Relaxed surfaces of AlB3O6 (C2/m)

Miller indices refer to the conventional cell with roughly a = 12.2 Å, b = 7.2 Å, c = 5.1 Å, beta = 105.0°. A slab's termination, or an adsorbate's site, needn't be the most stable one. Unless it was free, the lattice is the bulk crystal's, which may come from another functional.

A (110) slab (4 Al, 12 B and 24 O atoms), relaxed in r2SCAN+rVV10 with the first 14 atoms held:
40
Lattice="5.0746 0 0 1.4077 6.9687 0 0 0 26.1944" pbc="T T F"
B 2.26 0.984 11.712
O 5.199 3.312 11.693
B 2.873 5.699 11.755
O 2.648 2.099 12.379
O 2.691 4.533 12.422
O 3.417 6.786 12.4
Al 1.408 3.301 13.097
Al 3.945 3.301 13.097
O 5.199 2.069 13.772
O 5.242 4.503 13.815
O 5.881 6.785 13.794
B 5.017 0.903 14.439
O 2.691 3.29 14.502
B 5.63 5.619 14.482
O 5.299 5.249 7.324
O 3.583 1.07 7.838
O 3.981 3.367 7.751
Al 5.987 6.691 7.832
B 4.826 4.342 8.19
O 1.054 0.008 8.424
B 3.948 2.198 8.463
O 5.215 4.379 9.534
B 2.811 6.935 9.72
O 4.398 2.177 9.777
B 4.958 3.295 10.349
O 1.991 1.034 10.361
O 2.555 5.779 10.43
O 0.194 0.823 15.789
O 5.763 5.592 15.842
B 2.777 3.236 15.866
O 2.507 2.059 16.524
B 6.201 6.723 16.508
O 3.171 4.321 16.624
O 6.046 6.771 17.845
B 2.287 2.059 17.896
B 3.092 4.232 18.017
Al 4.483 6.529 18.45
O 2.102 0.914 18.566
O 2.35 3.236 18.588
O 3.771 5.065 18.814

A (201) slab (12 Al, 36 B and 72 O atoms), relaxed in r2SCAN+rVV10 with the first 46 atoms held:
120
Lattice="9.5176 0 0 -4.1469 13.2521 0 0 0 24.5431" pbc="T T F"
O 2.569 2.816 10.401
O 5.255 9.442 10.401
Al 4.333 2.101 10.551
Al -2.499 8.727 10.551
O 6.097 1.386 10.7
O -0.735 8.012 10.7
B 7.178 0.948 11.392
B 0.345 7.574 11.392
O 8.202 1.815 11.698
O 0.477 6.238 11.698
O 1.37 8.441 11.698
O 3.163 12.865 11.698
O 3.471 1.144 11.924
O 4.381 3.389 11.924
O 6.156 7.77 11.924
O -2.452 10.015 11.924
O 5.219 5.599 12.037
O -1.613 12.225 12.037
B -0.149 1.347 12.258
Al 2.605 2.801 12.272
B 5.359 4.256 12.285
B 1.641 5.763 12.258
B 6.254 6.466 12.285
B 2.537 7.973 12.258
Al 5.29 9.428 12.272
B -1.474 10.882 12.285
B 4.326 12.389 12.258
B -0.578 13.092 12.285
O 9.508 0.004 12.506
O 2.676 6.63 12.506
O 0.829 2.214 12.619
O 1.739 4.459 12.619
O 3.515 8.84 12.619
O 4.424 11.085 12.619
O 6.525 3.787 12.845
O 7.418 5.99 12.845
O -0.307 10.414 12.845
O 0.586 12.617 12.845
B 7.55 4.655 13.151
B 0.718 11.281 13.151
O -0.887 4.217 13.843
O 1.798 10.843 13.843
Al 0.877 3.502 13.992
Al 3.562 10.128 13.992
O 2.64 2.787 14.142
O 5.326 9.413 14.142
O 6.506 1.095 7.143
O 5.351 13.181 7.063
O -0.804 2.763 7.311
Al 8.219 1.08 7.39
B -3.052 12.731 7.641
O -2.797 11.35 7.816
O -0.048 4.956 7.937
O 2.088 0.351 8.115
B -0.114 3.568 8.073
O 3.813 4.389 8.235
B 5.137 4.112 8.619
B 0.745 5.797 8.615
O 0.954 9.874 8.644
O 0.678 7.104 8.678
B -1.809 10.928 8.652
Al 5.973 1.122 8.781
O 6.003 5.142 8.761
B -0.978 13.151 8.824
B 2.117 10.439 8.948
O 2.306 11.824 8.924
B 3.35 5.432 8.959
O -1.678 9.586 9.042
O 7.833 0.46 9.12
O 5.34 2.878 9.089
O 0.649 3.051 9.13
Al -0.115 8.631 9.08
O 4.187 0.73 9.218
B 5.566 6.41 9.178
O -0.911 11.821 9.179
B 3.548 12.362 9.229
O 1.942 5.09 9.34
O 3.191 9.656 9.32
O 4.093 6.468 9.364
O 6.432 7.353 9.43
B 1.758 3.571 9.623
O 4.585 11.565 9.624
B 4.365 10.207 9.748
B 3.531 2.022 14.795
O 3.31 0.664 14.919
B 6.137 8.658 14.92
O 1.463 4.876 15.113
O 4.704 2.573 15.223
O 3.802 5.761 15.179
O 5.953 7.139 15.203
O 3.708 11.499 15.325
B 0.2 13.119 15.315
O 8.806 0.408 15.364
B 2.329 5.819 15.365
O -2.272 9.178 15.413
O 0.062 11.769 15.423
O 0.056 2.643 15.502
Al 8.01 3.598 15.463
O 2.555 9.351 15.454
O 5.589 0.405 15.619
B 5.779 1.79 15.595
B 4.545 6.797 15.584
B 4.727 12.33 15.719
O 1.892 7.087 15.782
Al 1.922 11.106 15.763
B 0.186 1.301 15.891
O 6.941 2.355 15.899
O 7.218 5.125 15.865
B 7.15 6.431 15.928
B 2.758 8.117 15.924
O 4.082 7.84 16.309
O -3.711 11.878 16.428
B -1.509 8.661 16.471
O -1.575 7.273 16.606
O 1.175 0.879 16.727
B -2.718 12.75 16.902
O -0.819 9.466 17.232
Al -0.324 11.149 17.153
O 1.389 11.134 17.4
O -1.603 12.3 17.48

A (100) slab (4 Al, 12 B and 24 O atoms), relaxed in r2SCAN+rVV10 with the first 14 atoms held:
40
Lattice="5.0746 0 0 0 7.1495 0 0 0 25.884" pbc="T T F"
O 2.648 3.575 11.542
B 5.017 1.192 11.572
B 5.017 5.957 11.572
O 0.241 0 12.184
O 0.125 2.364 12.231
O 0.125 4.786 12.231
Al 1.408 3.575 12.942
Al 3.945 3.575 12.942
O 2.575 0 13.7
O 2.691 2.364 13.653
O 2.691 4.786 13.653
B 2.873 1.192 14.312
O 0.168 3.575 14.342
B 2.873 5.957 14.312
O 1.995 1.401 7.329
O 1.995 5.749 7.329
O 2.791 3.575 7.489
Al 1.131 0 7.574
B 2.361 2.428 8.1
B 2.361 4.721 8.1
O 4.649 0 8.234
O 2.245 2.397 9.488
O 2.245 4.753 9.488
B 4.558 0 9.583
B 2.406 3.575 10.193
O 4.584 1.191 10.273
O 4.584 5.959 10.273
O 3.42 1.19 15.573
B 0.631 3.575 15.625
O 3.42 5.96 15.573
B 3.744 0 16.198
O 0.926 2.397 16.274
O 0.926 4.753 16.274
O 4.333 0 17.396
B 1.698 2.43 17.439
B 1.698 4.719 17.439
O 2.351 3.575 17.795
Al 0.808 0 18.005
O 1.722 1.381 18.267
O 1.722 5.768 18.267

A (111) slab (12 Al, 36 B and 72 O atoms), relaxed in r2SCAN+rVV10 with the first 46 atoms held:
120
Lattice="8.7674 0 0 4.5669 13.5844 0 0 0 24.8537" pbc="T T F"
O 7.83 2.082 10.572
Al 9.56 2.872 10.605
O 2.523 3.662 10.637
O 5.73 8.875 10.572
Al 7.46 9.664 10.605
O 9.19 10.454 10.637
B 3.583 3.992 11.416
B 10.25 10.784 11.416
O 3.901 5.314 11.626
O 10.569 12.106 11.626
O 1.038 1.418 11.807
O 7.705 8.21 11.807
O 4.383 3.011 11.948
O 11.05 9.803 11.948
O 8.243 5.914 12.016
O 6.143 12.706 12.016
B 1.887 0.447 12.222
O 8.842 3.626 12.158
B 8.555 7.239 12.222
O 6.742 10.419 12.158
Al 8.091 1.892 12.427
B 5.016 5.656 12.358
Al 5.991 8.684 12.427
B 11.683 12.448 12.358
B 9.067 4.921 12.495
B 6.966 11.713 12.495
B 5.528 3.338 12.632
B 3.428 10.13 12.632
O 7.341 0.158 12.695
O 5.24 6.95 12.695
O 5.84 4.662 12.837
O 12.507 11.454 12.837
O 3.032 0.774 12.906
O 9.699 7.566 12.906
O 6.378 2.366 13.047
O 4.277 9.158 13.047
O 10.181 5.263 13.228
O 8.081 12.055 13.228
B 10.499 6.585 13.438
B 8.399 13.377 13.438
O 4.893 0.122 14.216
Al 6.623 0.912 14.249
O 2.792 6.914 14.216
Al 4.523 7.704 14.249
O 8.353 1.702 14.282
O 6.253 8.494 14.282
O 5.762 5.305 6.999
O 5.187 0.672 7.578
O 7.288 7.149 7.566
O 11.769 12.678 7.561
B 6.738 5.923 7.674
O 4.042 2.854 7.925
O 0.218 0.57 8.019
B 13.028 12.848 7.966
B 5.015 1.83 8.109
O 10.405 9.387 8.214
Al 5.326 4.173 8.267
O 2.7 7.229 8.334
B 10.584 13.126 8.281
O 5.125 11.826 8.362
O 9.688 12.123 8.543
B 8.101 7.588 8.621
B 11.412 8.637 8.597
B 1.384 0.785 8.673
O 3.718 5.072 8.73
Al 2.573 3.609 8.846
O 7.168 5.046 8.763
B 3.709 6.479 8.815
Al 9.191 10.541 8.831
O 6.025 2.523 8.934
B 6.379 12.041 8.913
O 1.645 2.094 9.051
B 8.52 5.291 9.149
O 8.077 8.847 9.051
O 6.789 13.376 9.063
O 8.858 6.605 9.248
O 9.411 4.284 9.291
O 3.723 9.135 9.332
O 7.2 11.041 9.308
O 4.817 7.021 9.418
O 6.606 0.293 9.526
B 6.892 1.559 9.695
B 4.768 8.384 9.757
B 9.315 2.192 15.097
B 7.191 9.018 15.158
O 7.477 10.283 15.327
O 9.265 3.555 15.436
O 1.592 1.442 15.522
O 11.449 13.12 15.546
O 5.224 3.972 15.606
O 4.671 6.292 15.563
B 5.562 5.285 15.705
O 6.006 1.73 15.803
O 3.67 8.482 15.803
O 11.86 10.785 15.791
O 8.057 8.053 15.92
B 12.271 12.12 15.941
Al 4.892 0.036 16.023
B 1.606 4.097 16.038
Al 2.742 6.967 16.008
O 6.914 5.531 16.091
O 10.364 5.505 16.123
B 5.982 2.988 16.233
B 3.931 9.792 16.181
B 2.671 1.94 16.257
O 8.961 12.038 16.311
O 2.615 3.348 16.52
O 4.757 12.335 16.492
O 3.678 1.189 16.639
Al 8.757 6.403 16.587
B 8.066 11.035 16.573
B 9.068 8.746 16.745
O 5.097 10.007 16.835
O 10.04 7.722 16.928
B 5.621 11.313 16.888
B 7.345 4.653 17.18
O 6.794 3.428 17.288
O 8.896 9.904 17.276
O 6.88 11.483 17.293
O 8.32 5.271 17.855

A (201) slab (20 Al, 60 B and 120 O atoms), relaxed in r2SCAN+rVV10 with the first 70 atoms held:
200
Lattice="9.5176 0 0 -4.1469 13.2521 0 0 0 31.4261" pbc="T T F"
O 9.508 0.004 12.506
O 2.676 6.63 12.506
O 0.829 2.214 12.619
O 1.739 4.459 12.619
O 3.515 8.84 12.619
O 4.424 11.085 12.619
O 6.525 3.787 12.845
O 7.418 5.99 12.845
O -0.307 10.414 12.845
O 0.586 12.617 12.845
B 7.55 4.655 13.151
B 0.718 11.281 13.151
O -0.887 4.217 13.843
O 1.798 10.843 13.843
Al 0.877 3.502 13.992
Al 3.562 10.128 13.992
O 2.64 2.787 14.142
O 5.326 9.413 14.142
B 3.721 2.349 14.834
B 6.407 8.975 14.834
O 3.853 1.013 15.14
O 4.746 3.216 15.14
O 6.539 7.639 15.14
O -2.086 9.842 15.14
O 0.015 2.544 15.366
O 0.924 4.789 15.366
O 2.7 9.171 15.366
O 3.61 11.415 15.366
O 8.595 0.374 15.479
O 1.763 7 15.479
B 5.017 0.537 15.7
B 0.113 1.241 15.726
B 5.913 2.748 15.7
Al -0.851 4.202 15.713
B 1.902 5.657 15.726
B -1.815 7.163 15.7
B 2.798 7.867 15.726
B -0.92 9.374 15.7
Al 1.834 10.828 15.713
B 4.588 12.283 15.726
O 6.052 1.404 15.947
O -0.78 8.03 15.947
O 6.891 3.615 16.06
O -1.717 5.86 16.06
O 0.058 10.241 16.06
O 0.968 12.486 16.06
O 1.276 0.765 16.286
O 3.069 5.188 16.286
O 3.962 7.391 16.286
O 5.754 11.814 16.286
B 4.093 6.055 16.592
B -2.739 12.681 16.592
O 5.174 5.617 17.284
O -1.658 12.243 17.284
Al 6.938 4.903 17.434
Al 0.106 11.529 17.434
O -0.816 4.188 17.583
O 1.869 10.814 17.583
B 0.265 3.75 18.275
B 2.95 10.376 18.275
O 0.397 2.414 18.581
O 1.29 4.617 18.581
O 3.082 9.04 18.581
O 3.975 11.243 18.581
O 6.076 3.945 18.807
O 6.986 6.19 18.807
O -0.756 10.571 18.807
O 0.153 12.816 18.807
O 5.139 1.775 18.92
O -1.694 8.401 18.92
O 5.281 13.135 7.099
O 6.458 0.928 7.163
Al 8.161 1.035 7.43
O 8.619 2.724 7.365
B -3.126 12.67 7.671
O -2.883 11.287 7.813
O -0.136 4.928 7.924
B -0.176 3.541 8.088
O 2.013 0.278 8.165
O 3.823 4.256 8.198
B 0.693 5.797 8.523
B 5.13 3.964 8.625
O 0.611 7.103 8.579
B -1.892 10.838 8.633
O 0.932 9.896 8.668
Al 5.911 0.939 8.795
O 5.992 4.995 8.796
B 3.339 5.348 8.837
O -1.747 9.479 8.945
B -1.057 13.059 8.864
B 2.088 10.452 8.994
O 2.272 11.847 9.038
O 5.357 2.73 9.094
O 0.644 3.042 9.112
B 5.532 6.266 9.141
Al -0.129 8.629 9.064
O 7.801 0.465 9.196
O 4.123 0.626 9.248
O 1.922 5.101 9.175
O 4.082 6.389 9.228
O -1.003 11.721 9.197
O 3.177 9.669 9.318
B 3.532 12.368 9.323
O 6.393 7.214 9.409
B 1.753 3.61 9.56
O 4.566 11.564 9.696
B 4.344 10.2 9.777
O 2.635 3.018 10.367
Al -2.604 8.564 10.43
O 5.237 9.421 10.416
Al 4.38 2.009 10.569
O -0.724 8.063 10.683
O 5.981 1.225 10.81
B 0.335 7.568 11.41
B 7.124 0.919 11.465
O 1.39 8.422 11.636
O 0.45 6.242 11.741
O 8.141 1.809 11.771
O -2.424 10 11.837
O 3.135 12.844 11.81
O 3.4 1.144 11.901
O 4.407 3.358 11.91
O 5.232 5.587 11.999
O 6.157 7.785 12.004
O -1.629 12.22 12.072
B 2.555 7.975 12.238
B -0.179 1.352 12.279
Al 2.606 2.806 12.266
B 5.371 4.245 12.266
B 1.632 5.771 12.29
B 6.248 6.471 12.3
Al 5.337 9.444 12.275
B -1.474 10.864 12.255
B 4.328 12.391 12.297
B -0.598 13.087 12.297
B 5.309 0.427 19.147
B 1.581 1.944 19.129
B 6.172 2.64 19.129
B 4.252 8.56 19.126
B -0.65 9.259 19.136
B 2.457 4.166 19.171
Al 5.163 5.587 19.151
B -1.573 7.055 19.188
B 5.129 10.786 19.16
Al -1.623 12.224 19.16
O 2.612 2.81 19.354
O 4.343 7.246 19.422
O 5.268 9.443 19.427
O 1.729 0.634 19.525
O -3.425 11.673 19.516
O 7.366 2.187 19.616
O 3.407 5.031 19.589
O 0.533 8.788 19.685
O 2.359 13.222 19.655
O -0.407 6.608 19.79
B 7.523 0.859 19.961
B 0.648 7.462 20.016
O 8.666 0.553 20.617
O 1.707 6.967 20.743
Al -3.397 13.021 20.857
O 5.263 5.61 21.01
Al 3.587 6.466 20.996
O -1.652 12.013 21.059
B 6.156 4.83 21.649
O 5.935 3.467 21.73
B -0.77 11.42 21.866
O 4.107 7.817 22.017
B 6.968 2.663 22.103
O 7.324 5.362 22.108
O 1.007 1.152 22.178
O 6.847 1.314 22.23
O 1.986 3.309 22.229
O 6.418 8.642 22.198
B 4.968 8.764 22.285
O -0.939 9.93 22.251
O 0.339 11.989 22.314
O 5.143 12.301 22.332
O 8.228 3.183 22.388
B -1.105 4.578 22.432
Al 1.111 6.401 22.362
O 2.73 5.551 22.481
Al 8.736 0.839 22.631
B 2.04 1.971 22.562
B -2.356 9.682 22.589
O 4.508 10.035 22.63
B 2.874 4.192 22.793
O 0.051 5.134 22.758
O 0.372 7.927 22.847
B 5.37 11.067 22.801
B 0.289 9.233 22.903
O -2.841 10.774 23.228
O 3.116 1.5 23.261
B 1.158 11.49 23.338
O 1.119 10.103 23.503
O 3.865 3.744 23.613
B 4.109 2.36 23.755
Al 6.486 0.743 23.996
O 1.881 12.307 24.061
O 8.189 0.85 24.263
O 5.219 1.895 24.327
